Relaxed structures from a DFT study of one Ir atom on free-standing pristine monolayer 1H-WSe2

They can include metastable forms and reference structures, such as a clean host or a free molecule. Learned potentials proposed many of the starting structures, and made any amorphous part.

A slab (IrSe54W27, net moment 3 μB), relaxed in r2SCAN+rVV10:
82
Lattice="14.8463 8.5715 0 -14.8463 8.5715 0 0 0 17" pbc="T T F"
Se -1.653 6.665 6.248
Se 4.951 6.668 6.247
Se -3.305 9.525 6.249
Se -6.611 3.816 6.265
Se -3.302 3.8 6.265
Se 0 3.8 6.275
Se 3.298 3.802 6.272
Se -8.273 6.674 6.286
Se -4.958 6.664 6.253
Se 1.649 6.66 6.253
Se 8.254 6.666 6.252
Se -9.907 9.516 6.292
Se -6.608 9.527 6.265
Se 0.002 9.523 6.256
Se 3.295 9.525 6.257
Se 6.602 9.528 6.251
Se 9.907 9.528 6.267
Se 13.21 9.514 6.298
Se -8.246 12.374 6.261
Se -4.94 12.386 6.261
Se -1.639 12.389 6.278
Se 1.65 12.379 6.281
Se 4.934 12.393 6.281
Se -3.278 15.245 6.285
Se -13.196 9.496 6.353
Se 0.038 15.251 6.368
Se 3.255 15.257 6.374
W -3.296 1.905 7.947
W -4.953 4.763 7.925
W -1.658 4.771 7.924
W 1.649 4.769 7.933
W 4.957 4.773 7.921
W 8.25 4.763 7.923
W -6.594 7.62 7.928
W -3.304 7.619 7.914
W -0.002 7.616 7.916
W 3.299 7.616 7.916
W 6.601 7.621 7.914
W 9.89 7.621 7.928
W -8.25 10.479 7.944
W -4.949 10.477 7.923
W -1.656 10.463 7.921
W 1.648 10.468 7.937
W 4.952 10.465 7.923
W 8.246 10.478 7.925
W -3.299 13.332 7.941
W 6.593 13.334 7.944
W -0.015 1.924 7.975
W 3.322 1.924 7.97
W -13.207 7.644 8.049
W -9.892 7.643 7.981
W 13.189 7.633 7.982
W 0.018 13.291 7.969
W 3.274 13.295 7.971
Se -1.659 0.965 9.641
Se -6.595 3.807 9.596
Se -3.305 3.82 9.596
Se 6.603 3.822 9.594
Se -0.018 3.855 9.607
Se 3.318 3.855 9.605
Se -8.217 6.669 9.612
Se -4.943 6.667 9.589
Se -1.656 6.676 9.584
Se 1.649 6.677 9.588
Se 4.954 6.676 9.583
Se 8.239 6.667 9.588
Se 11.511 6.665 9.611
Se -9.885 9.542 9.641
Se -6.59 9.526 9.596
Se -3.305 9.515 9.586
Se -0.008 9.508 9.59
Se 3.304 9.508 9.59
Se 6.602 9.516 9.587
Se 9.888 9.525 9.597
Se -1.668 12.339 9.606
Se 1.647 12.34 9.642
Se 4.961 12.343 9.608
Se -4.955 12.377 9.594
Se 1.658 1.174 9.731
Se -0.167 15.104 9.756
Se 3.458 15.118 9.76
Ir -13.21 7.64 10.753

A slab (IrSe54W27, net moment 1 μB), relaxed in r2SCAN+rVV10:
82
Lattice="14.8463 8.5715 0 -14.8463 8.5715 0 0 0 17" pbc="T T F"
Se -1.656 0.956 5.929
Se 1.654 0.956 5.929
Se -6.601 3.811 5.944
Se -3.305 3.811 5.939
Se -0.001 3.818 5.931
Se 3.303 3.811 5.939
Se 6.599 3.811 5.943
Se -11.54 6.662 5.931
Se -8.249 6.668 5.944
Se -4.951 6.668 5.944
Se -1.652 6.666 5.944
Se 1.65 6.666 5.944
Se 4.949 6.668 5.944
Se 8.247 6.668 5.944
Se 11.538 6.662 5.931
Se -9.895 9.527 5.939
Se -6.598 9.524 5.944
Se -3.301 9.522 5.944
Se -0.001 9.522 5.944
Se 3.299 9.522 5.944
Se 6.596 9.524 5.944
Se 9.893 9.527 5.939
Se -4.949 12.38 5.944
Se -1.649 12.376 5.939
Se 1.647 12.376 5.939
Se 4.946 12.38 5.944
Se -0.001 15.232 5.929
W -3.307 1.908 7.599
W -0.001 1.908 7.588
W 3.304 1.908 7.599
W -8.251 4.763 7.609
W -4.952 4.764 7.609
W -1.651 4.757 7.606
W 1.648 4.757 7.606
W 4.949 4.764 7.609
W 8.248 4.763 7.609
W -13.195 7.617 7.588
W -9.903 7.621 7.607
W -6.6 7.62 7.61
W -3.301 7.618 7.61
W -0.001 7.617 7.609
W 3.299 7.618 7.61
W 6.597 7.62 7.61
W 9.901 7.622 7.606
W 13.193 7.617 7.588
W -8.247 10.477 7.609
W -4.949 10.476 7.61
W -1.651 10.474 7.609
W 1.649 10.474 7.609
W 4.947 10.476 7.61
W 8.245 10.477 7.609
W -3.296 13.336 7.607
W -0.001 13.327 7.6
W 3.294 13.336 7.607
Se -1.609 0.928 9.279
Se 1.607 0.928 9.28
Se -6.601 3.811 9.275
Se -3.301 3.807 9.273
Se -0.001 3.801 9.272
Se 3.299 3.807 9.273
Se 6.599 3.811 9.275
Se -11.555 6.671 9.272
Se -8.253 6.669 9.274
Se -4.951 6.667 9.277
Se -1.651 6.662 9.274
Se 1.648 6.662 9.274
Se 4.949 6.667 9.277
Se 8.251 6.669 9.274
Se 11.553 6.671 9.272
Se -9.901 9.526 9.273
Se -6.599 9.525 9.277
Se -3.3 9.523 9.277
Se -0.001 9.522 9.275
Se 3.298 9.523 9.277
Se 6.597 9.525 9.277
Se 9.898 9.526 9.273
Se -4.946 12.384 9.274
Se -1.648 12.382 9.273
Se 1.646 12.382 9.273
Se 4.944 12.383 9.274
Se -0.001 15.287 9.28
Ir -0.001 0.001 11.071

A slab (IrSe54W27, net moment 3 μB), relaxed in r2SCAN+rVV10:
82
Lattice="14.8463 8.5715 0 -14.8463 8.5715 0 0 0 17" pbc="T T F"
Se -3.283 9.512 6.247
Se 3.321 9.512 6.247
Se -4.935 12.372 6.25
Se 4.973 12.372 6.25
Se -6.569 3.801 6.266
Se -3.269 3.789 6.295
Se 3.307 3.788 6.295
Se -4.932 6.646 6.263
Se -1.63 6.646 6.273
Se 1.668 6.646 6.273
Se 4.97 6.646 6.263
Se -11.541 6.665 6.279
Se -8.24 6.661 6.263
Se 8.278 6.661 6.263
Se -9.902 9.52 6.285
Se -6.587 9.51 6.253
Se 0.019 9.505 6.252
Se 6.625 9.51 6.253
Se 9.94 9.52 6.285
Se -8.239 12.373 6.266
Se -1.628 12.369 6.256
Se 1.666 12.369 6.256
Se -3.268 15.236 6.279
Se 0.019 15.224 6.28
Se -1.589 0.956 6.371
Se 1.627 0.956 6.371
Se 0.019 3.769 6.353
W -8.229 4.751 7.924
W -4.927 4.752 7.945
W 4.965 4.752 7.945
W -9.882 7.607 7.943
W -6.583 7.609 7.924
W -3.288 7.618 7.922
W 0.019 7.615 7.933
W 3.326 7.618 7.922
W 6.621 7.609 7.923
W 9.92 7.607 7.942
W -8.224 10.466 7.928
W -4.933 10.465 7.913
W -1.632 10.461 7.916
W 1.67 10.461 7.916
W 4.971 10.465 7.913
W 8.262 10.466 7.928
W -6.579 13.323 7.923
W -3.285 13.309 7.922
W 0.019 13.313 7.936
W 3.323 13.309 7.922
W -3.286 1.913 7.981
W 0.019 1.918 8.05
W -1.649 4.77 7.972
W 1.687 4.77 7.972
W -11.522 10.484 7.982
W -1.609 16.138 7.969
W 1.647 16.138 7.969
Se -3.291 3.814 9.641
Se 3.329 3.814 9.641
Se -8.224 6.651 9.595
Se -4.935 6.667 9.595
Se -1.649 6.701 9.606
Se 1.687 6.701 9.606
Se 4.973 6.667 9.595
Se 8.262 6.651 9.595
Se -9.845 9.512 9.612
Se -6.572 9.513 9.588
Se -3.286 9.522 9.583
Se 0.019 9.522 9.588
Se 3.324 9.522 9.583
Se 6.61 9.513 9.588
Se 9.883 9.512 9.611
Se -8.22 12.371 9.596
Se -4.935 12.361 9.586
Se -1.637 12.353 9.589
Se 1.675 12.353 9.589
Se 4.973 12.361 9.586
Se 8.258 12.371 9.596
Se -3.296 15.187 9.607
Se 0.019 15.185 9.641
Se 3.334 15.186 9.607
Se 0.019 4.02 9.729
Se -13.016 9.384 9.758
Se 13.053 9.384 9.758
Ir 0.018 1.914 10.753

A slab (IrSe54W27, net moment 3 μB), relaxed in r2SCAN+rVV10:
82
Lattice="14.8463 8.5715 0 -14.8463 8.5715 0 0 0 17" pbc="T T F"
Se 11.39 6.577 6.514
Se -4.955 6.683 6.646
Se -3.303 9.532 6.648
Se 3.31 9.512 6.646
Se 6.603 9.517 6.648
Se -3.286 3.825 6.736
Se 3.26 3.761 6.748
Se 6.558 3.787 6.673
Se 1.643 6.647 6.689
Se 4.93 6.636 6.655
Se -8.268 6.672 6.689
Se -1.647 6.664 6.682
Se 8.206 6.658 6.651
Se -9.96 9.516 6.748
Se -6.635 9.524 6.655
Se -0.003 9.524 6.661
Se 9.929 9.552 6.71
Se -4.978 12.35 6.651
Se -1.61 12.395 6.71
Se 1.668 12.385 6.736
Se 4.948 12.386 6.682
Se 8.246 12.38 6.662
Se -0.002 3.793 6.775
Se 3.283 15.246 6.775
Se -1.647 1.005 6.894
Se 0.046 15.215 6.894
Se 1.557 0.9 7.011
W 8.22 4.747 8.315
W -4.977 4.805 8.332
W 12.952 7.479 8.266
W -6.595 7.63 8.324
W -3.31 7.639 8.322
W -0.003 7.636 8.341
W 3.31 7.618 8.324
W 6.572 7.611 8.316
W 9.862 7.595 8.319
W 1.672 10.432 8.332
W -4.97 10.458 8.316
W -1.661 10.469 8.333
W 4.961 10.458 8.322
W 8.235 10.471 8.333
W -3.338 13.315 8.319
W 6.611 13.323 8.341
W -1.637 4.818 8.408
W 1.647 4.791 8.409
W 4.935 4.759 8.357
W -9.875 7.603 8.409
W -8.258 10.467 8.357
W 3.353 13.317 8.408
W 3.317 1.915 8.476
W -3.349 1.985 8.462
W 0.044 13.251 8.462
W -0.043 2.108 8.649
W 1.804 16.052 8.649
Ir 14.302 8.258 9.884
Se 6.598 3.81 10.009
Se -8.183 6.648 10.019
Se 11.425 6.597 10.016
Se -4.957 6.706 9.995
Se -1.668 6.748 10.023
Se 1.665 6.733 10.019
Se 4.947 6.673 10.002
Se 8.207 6.651 9.98
Se -6.595 9.52 10.002
Se -3.319 9.53 9.991
Se -0.006 9.528 10.002
Se 3.328 9.498 9.995
Se 6.593 9.504 9.991
Se 9.836 9.499 10.022
Se 1.746 12.241 10.05
Se -1.702 12.341 10.022
Se 5.009 12.326 10.023
Se -4.983 12.355 9.98
Se 8.248 12.375 10.002
Se 3.323 3.861 10.082
Se -3.373 3.964 10.05
Se -9.842 9.519 10.082
Se 1.746 1.008 10.249
Se 0.024 4.043 10.186
Se -11.333 6.571 10.186
Se -1.82 1.561 10.486
Se 0.442 14.787 10.486

A slab (IrSe54W27, net moment 3 μB), relaxed in r2SCAN+rVV10:
82
Lattice="14.8463 8.5715 0 -14.8463 8.5715 0 0 0 17" pbc="T T F"
Se -5.189 12.248 6.721
Se 1.812 12.326 6.744
Se -1.614 1.158 6.845
Se -6.548 3.805 6.833
Se 6.489 3.788 6.825
Se -3.273 3.896 6.823
Se 3.264 3.855 6.829
Se 0.025 4.014 6.765
Se 11.328 6.541 6.795
Se -11.419 6.644 6.79
Se -8.206 6.647 6.822
Se 8.152 6.623 6.824
Se -4.933 6.693 6.824
Se 4.922 6.683 6.82
Se -1.65 6.763 6.835
Se 1.652 6.763 6.825
Se -9.912 9.518 6.83
Se -6.656 9.478 6.828
Se 3.341 9.535 6.828
Se 6.625 9.521 6.832
Se 9.927 9.512 6.846
Se -3.32 9.572 6.832
Se -0.004 9.603 6.833
Se 5.029 12.371 6.832
Se 0.201 15.178 6.791
Se 1.674 1.021 6.872
Se -1.697 12.496 6.915
W -3.324 2.012 8.498
W 3.316 1.951 8.499
W 0.032 2.244 8.499
W -8.188 4.758 8.499
W -4.917 4.803 8.499
W 4.891 4.79 8.499
W -1.615 4.865 8.499
W 1.636 4.874 8.499
W -12.975 7.568 8.499
W -9.842 7.6 8.499
W -6.593 7.599 8.5
W 6.559 7.61 8.499
W 9.767 7.589 8.499
W -3.314 7.679 8.5
W 0.007 7.709 8.5
W 3.31 7.655 8.5
Ir 14.152 8.252 8.498
W -5.035 10.446 8.5
W -8.291 10.459 8.5
W -1.673 10.52 8.5
W 1.701 10.499 8.499
W 4.991 10.477 8.499
W 8.279 10.469 8.499
W -3.774 13.155 8.5
W 0.32 13.198 8.499
W -6.716 13.263 8.5
W 3.383 13.323 8.499
W -1.763 14.687 8.499
Se 1.674 1.021 10.126
Se -1.696 12.497 10.085
Se -1.615 1.156 10.151
Se -6.548 3.805 10.165
Se 6.489 3.788 10.174
Se -3.273 3.895 10.175
Se 3.263 3.855 10.17
Se 0.025 4.014 10.234
Se 11.329 6.542 10.204
Se -11.419 6.644 10.208
Se -8.206 6.647 10.177
Se 8.152 6.623 10.174
Se -4.933 6.692 10.175
Se 4.922 6.683 10.178
Se -1.65 6.763 10.164
Se 1.652 6.763 10.174
Se -9.912 9.518 10.169
Se -6.656 9.478 10.172
Se 3.341 9.535 10.171
Se 6.626 9.521 10.167
Se 9.927 9.512 10.152
Se -3.32 9.572 10.168
Se -0.003 9.603 10.166
Se 5.029 12.371 10.167
Se 0.201 15.179 10.207
Se -5.19 12.248 10.279
Se 1.812 12.327 10.255

A slab (IrSe54W27, net moment 3 μB), relaxed in r2SCAN+rVV10:
82
Lattice="14.8463 8.5715 0 -14.8463 8.5715 0 0 0 17" pbc="T T F"
Se 1.692 1.117 6.205
Se -3.318 3.808 6.235
Se -0.028 3.869 6.207
Se 3.306 3.868 6.245
Se -8.179 6.6 6.179
Se 11.433 6.638 6.237
Se -4.923 6.657 6.228
Se -1.653 6.692 6.243
Se 13.153 9.512 6.245
Se -9.872 9.602 6.194
Se 1.647 6.695 6.273
Se 4.936 6.69 6.28
Se 8.198 6.668 6.276
Se -6.601 9.536 6.261
Se -3.312 9.529 6.262
Se 6.564 9.547 6.291
Se 9.855 9.519 6.263
Se 0.001 9.552 6.304
Se 3.294 9.551 6.319
Se -8.251 12.378 6.286
Se -4.985 12.38 6.277
Se -1.706 12.351 6.27
Se 8.213 12.373 6.288
Se -0.161 15.113 6.262
Se 1.69 12.413 6.417
Se 4.847 12.456 6.426
Se -11.728 6.797 6.788
Ir 0.962 16.557 7.817
W -0.008 1.996 7.865
W 3.399 2.014 7.945
W -4.945 4.766 7.911
W -1.669 4.78 7.899
W 1.629 4.771 7.918
W 4.938 4.783 7.941
W 8.224 4.767 7.95
W 13.048 7.542 7.913
W -6.557 7.605 7.896
W -3.306 7.617 7.916
W -0.019 7.621 7.933
W 9.847 7.614 7.939
W -9.644 7.752 7.855
W -8.273 10.452 7.934
W -4.961 10.472 7.933
W 8.233 10.47 7.949
W 11.515 10.481 7.905
W -3.35 13.334 7.946
W -8.242 4.787 7.978
W 3.292 7.628 7.957
W 6.576 7.632 7.953
W -1.696 10.475 7.954
W 1.642 10.464 8.006
W 4.952 10.472 7.995
W -0.073 13.191 7.992
W 3.252 13.307 8.23
W -11.757 7.671 9.196
Se 13.175 9.525 9.54
Se 1.657 1.13 9.635
Se -6.569 3.814 9.604
Se -3.305 3.808 9.571
Se -0.04 3.839 9.576
Se 3.291 3.884 9.617
Se -8.184 6.699 9.6
Se -4.936 6.659 9.584
Se -1.67 6.664 9.586
Se 1.625 6.665 9.597
Se 4.94 6.673 9.62
Se 8.214 6.668 9.618
Se 11.465 6.656 9.632
Se -6.597 9.501 9.584
Se -3.331 9.501 9.606
Se -0.048 9.493 9.622
Se 6.612 9.515 9.638
Se 9.894 9.529 9.598
Se -8.267 12.366 9.604
Se -4.987 12.368 9.61
Se -0.096 15.187 9.565
Se -9.948 9.514 9.746
Se 3.301 9.501 9.654
Se -1.748 12.348 9.656
Se 1.526 12.281 9.737
Se 5.039 12.331 9.703
Se 3.271 14.612 10.821

A slab (IrSe54W27, net moment 3 μB), relaxed in r2SCAN+rVV10:
82
Lattice="14.8463 8.5715 0 -14.8463 8.5715 0 0 0 17" pbc="T T F"
Se 1.82 1.56 6.514
Se -0.441 14.786 6.514
Se -1.746 1.007 6.752
Se -0.024 4.041 6.814
Se 11.334 6.57 6.814
Se -3.323 3.86 6.918
Se 9.842 9.518 6.918
Se -1.746 12.24 6.95
Se -6.599 3.809 6.991
Se 3.373 3.962 6.95
Se -11.426 6.596 6.985
Se -8.207 6.65 7.02
Se 8.184 6.647 6.981
Se -4.947 6.671 6.998
Se -1.665 6.731 6.981
Se 1.668 6.746 6.977
Se 4.957 6.704 7.005
Se -9.836 9.498 6.978
Se -6.593 9.503 7.009
Se -3.328 9.496 7.005
Se 0.006 9.526 6.998
Se 3.319 9.529 7.009
Se 6.594 9.519 6.998
Se -5.009 12.324 6.977
Se 1.702 12.34 6.978
Se -8.247 12.374 6.998
Se 4.983 12.353 7.02
Ir -14.303 8.257 7.116
W 0.044 2.107 8.352
W -1.804 16.051 8.352
W -3.316 1.914 8.524
W 3.349 1.983 8.538
W -0.044 13.25 8.538
W -4.935 4.757 8.643
W -1.646 4.788 8.591
W 1.637 4.816 8.593
W 9.875 7.602 8.591
W 8.258 10.465 8.643
W -3.353 13.316 8.592
W -8.221 4.745 8.685
W 4.977 4.803 8.668
W -12.953 7.478 8.735
W -9.862 7.594 8.681
W -6.572 7.61 8.684
W -3.31 7.616 8.676
W 0.003 7.635 8.659
W 3.31 7.638 8.678
W 6.595 7.629 8.676
W -1.672 10.43 8.668
W -8.235 10.47 8.667
W -4.96 10.457 8.678
W 1.661 10.467 8.667
W 4.97 10.457 8.684
W -6.611 13.322 8.659
W 3.338 13.314 8.681
Se -1.557 0.898 9.99
Se 1.648 1.003 10.107
Se -0.046 15.214 10.107
Se 0.002 3.791 10.226
Se -3.283 15.244 10.226
Se -6.559 3.786 10.327
Se -3.26 3.759 10.252
Se 3.287 3.823 10.264
Se -4.93 6.634 10.345
Se -1.643 6.645 10.311
Se -8.206 6.657 10.349
Se 1.647 6.663 10.318
Se 8.269 6.671 10.311
Se 0.003 9.522 10.338
Se 6.635 9.522 10.345
Se 9.96 9.514 10.252
Se -9.928 9.55 10.29
Se 4.977 12.349 10.349
Se -8.245 12.379 10.338
Se -4.947 12.384 10.318
Se -1.668 12.384 10.264
Se 1.61 12.394 10.29
Se 4.955 6.681 10.354
Se -6.602 9.516 10.352
Se -3.309 9.51 10.354
Se 3.303 9.53 10.352
Se -11.391 6.576 10.486
